Relaxed surfaces of WN2Be (P63mc)

Miller indices refer to the conventional cell with roughly a = 2.9 Å, c = 9.8 Å. A slab's termination, or an adsorbate's site, needn't be the most stable one. Unless it was free, the lattice is the bulk crystal's, which may come from another functional.

A (0001) slab (8 Be, 16 N and 8 W atoms), relaxed in r2SCAN with the first 20 atoms held:
32
Lattice="2.8495 0 0 0 4.9354 0 0 0 34.8993" pbc="T T F"
Be 0 1.645 12.41
Be 1.425 4.113 12.41
N 1.425 0.823 13.195
N 0 3.29 13.195
W 0 0 14.6
W 1.425 2.468 14.6
N 1.425 0.823 15.837
N 0 3.29 15.837
Be 1.425 0.823 17.45
Be 0 3.29 17.45
N 0 1.645 18.234
N 1.425 4.113 18.234
W 0 0 19.639
W 1.425 2.468 19.639
N 0 1.645 20.876
N 1.425 4.113 20.876
Be 0 1.645 22.489
Be 1.425 4.113 22.489
N 1.425 0.823 23.274
N 0 3.29 23.274
Be 1.425 0.756 7.737
N 0 1.542 8.181
N 1.425 4.18 8.339
W 1.425 2.502 9.518
W 0 4.917 9.651
N 0 1.682 10.782
N 1.425 4.08 10.829
W 0 4.927 24.627
W 1.425 2.481 24.785
N 1.425 0.73 26.044
N 0 3.373 25.997
Be 0 4.833 26.845

A (10-10) slab (10 Be, 20 N and 10 W atoms), relaxed in r2SCAN:
40
Lattice="2.8495 0 0 0 10.0797 0 0 0 27.0785" pbc="T T F"
W 0 0.026 7.426
N 1.425 1.308 8.097
N 1.425 8.767 8.179
Be 1.425 2.858 8.585
Be 0 7.83 8.595
N 0 6.292 8.929
N 0 3.626 9.085
W 1.425 5.164 9.744
W 1.425 0.066 9.863
N 0 1.298 10.683
Be 0 2.943 10.678
N 0 8.817 10.737
N 1.425 6.348 11.411
Be 1.425 7.974 11.419
N 1.425 3.73 11.47
W 0 0.106 12.35
W 0 5.126 12.256
Be 1.425 2.953 13.137
N 1.425 1.333 13.174
N 1.425 8.783 13.155
N 0 3.743 13.924
N 0 6.373 13.905
Be 0 7.992 13.942
W 1.425 5.145 14.729
W 1.425 0.086 14.823
N 0 8.77 15.608
N 0 1.308 15.667
Be 0 2.934 15.66
N 1.425 3.777 16.341
N 1.425 6.338 16.396
Be 1.425 7.983 16.401
W 0 5.106 17.215
W 0 0.124 17.334
N 1.425 8.665 17.994
N 1.425 1.252 18.149
Be 1.425 2.791 18.483
Be 0 7.898 18.493
N 0 3.727 18.899
N 0 6.348 18.982
W 1.425 5.066 19.652

A (0001) slab (4 Be, 8 N and 4 W atoms), relaxed in r2SCAN with the first 8 atoms held:
16
Lattice="2.8495 0 0 -1.4247 2.4677 0 0 0 33.2862" pbc="T T F"
Be 0 1.645 12.41
N 1.425 0.823 13.195
W 0 0 14.6
N 1.425 0.823 15.837
Be 1.425 0.823 17.45
N 0 1.645 18.234
W 0 0 19.639
N 0 1.645 20.876
Be 1.425 0.823 7.516
N 0 1.645 7.864
W 0 0 9.534
N 0 1.645 10.786
Be 0 1.645 22.506
N 1.425 0.823 23.27
W 0 0 24.73
N 1.425 0.823 25.847

A (10-11) slab (10 Be, 20 N and 10 W atoms), relaxed in r2SCAN with the first 13 atoms held:
40
Lattice="2.8495 0 0 1.4247 10.3773 0 0 0 26.79" pbc="T T F"
Be 2.849 2.054 11.244
N 1.425 2.621 12.229
W 1.425 9.272 12.164
N 2.849 7.712 12.629
N 1.425 5.187 12.857
Be 1.425 6.754 13.241
N 2.849 10.278 13.257
W 2.849 3.79 13.362
Be 1.425 1.467 13.641
N 2.849 2.034 14.626
W 2.849 8.685 14.561
N 1.425 7.125 15.026
N 2.849 4.6 15.254
W 2.849 0.031 7.379
N 2.849 8.903 7.756
N 1.425 6.26 7.905
Be 1.425 7.864 7.869
N 1.425 1.12 8.35
W 2.849 5.045 8.6
Be 1.425 2.688 8.917
W 2.849 9.842 9.738
N 2.849 3.21 9.821
N 1.425 8.338 10.276
N 2.849 5.775 10.436
N 2.849 0.471 10.826
Be 2.849 7.374 10.785
W 1.425 4.365 10.967
W 1.425 3.223 15.737
Be 2.849 6.196 15.655
N 1.425 9.634 15.684
Be 2.849 0.823 16.024
N 1.425 1.47 16.845
W 1.425 8.127 17.083
N 2.849 6.441 17.361
Be 1.425 5.517 17.702
N 1.425 3.849 17.862
W 2.849 2.351 18.066
N 2.849 9.053 18.131
Be 1.425 0.103 18.993
N 2.849 0.96 19.281

A (20-21) slab (18 Be, 36 N and 18 W atoms), relaxed in r2SCAN with the first 27 atoms held:
72
Lattice="2.8495 0 0 1.4247 20.3098 0 0 0 26.6123" pbc="T T F"
Be 2.849 17.706 11.186
N 2.849 8.28 11.69
W 1.425 14.777 11.656
N 1.425 3.178 11.894
N 2.849 10.903 12.011
N 1.425 5.8 12.215
Be 2.849 12.504 12.207
W 1.425 19.78 12.269
Be 1.425 7.401 12.411
W 2.849 4.472 12.881
N 2.849 18.285 12.915
N 1.425 13.183 13.119
N 1.425 0.598 13.236
Be 1.425 2.199 13.432
N 1.425 15.805 13.44
W 2.849 9.475 13.494
Be 1.425 17.406 13.636
N 1.425 7.98 14.139
W 2.849 14.477 14.106
N 2.849 2.878 14.343
N 1.425 10.603 14.46
N 2.849 5.5 14.664
Be 1.425 12.204 14.656
W 2.849 19.48 14.718
Be 2.849 7.101 14.86
W 1.425 4.173 15.331
N 1.425 17.985 15.364
W 1.425 20.3 7.393
N 2.849 18.853 7.944
N 1.425 1.181 8.226
Be 1.425 17.841 8.163
N 1.425 16.257 8.381
W 2.849 10.03 8.654
Be 1.425 2.672 8.92
W 2.849 15.148 9.227
N 1.425 8.63 9.256
N 2.849 3.381 9.517
N 1.425 11.25 9.456
N 2.849 6.062 9.762
Be 2.849 7.66 9.79
Be 1.425 12.872 9.821
W 2.849 20.021 9.807
W 1.425 4.83 10.394
N 1.425 18.607 10.528
N 2.849 13.489 10.666
N 2.849 0.851 10.765
Be 2.849 2.491 11
W 1.425 9.784 11.048
N 2.849 16.1 10.961
N 2.849 12.928 15.538
N 2.849 0.259 15.704
Be 2.849 1.853 15.877
N 2.849 15.487 15.884
W 1.425 9.187 16.005
Be 2.849 17.141 16.077
N 2.849 7.571 16.515
W 1.425 14.169 16.547
N 1.425 2.568 16.636
N 2.849 10.231 16.921
Be 1.425 6.684 16.972
W 1.425 19.271 17.274
N 1.425 5.062 17.355
Be 2.849 11.749 17.381
W 2.849 3.598 17.74
N 2.849 17.638 17.74
N 1.425 12.6 18.019
Be 1.425 16.816 18.146
N 2.849 20.306 18.218
N 1.425 15.197 18.441
Be 1.425 1.503 18.928
W 2.849 13.829 18.937
N 2.849 2.38 19.128
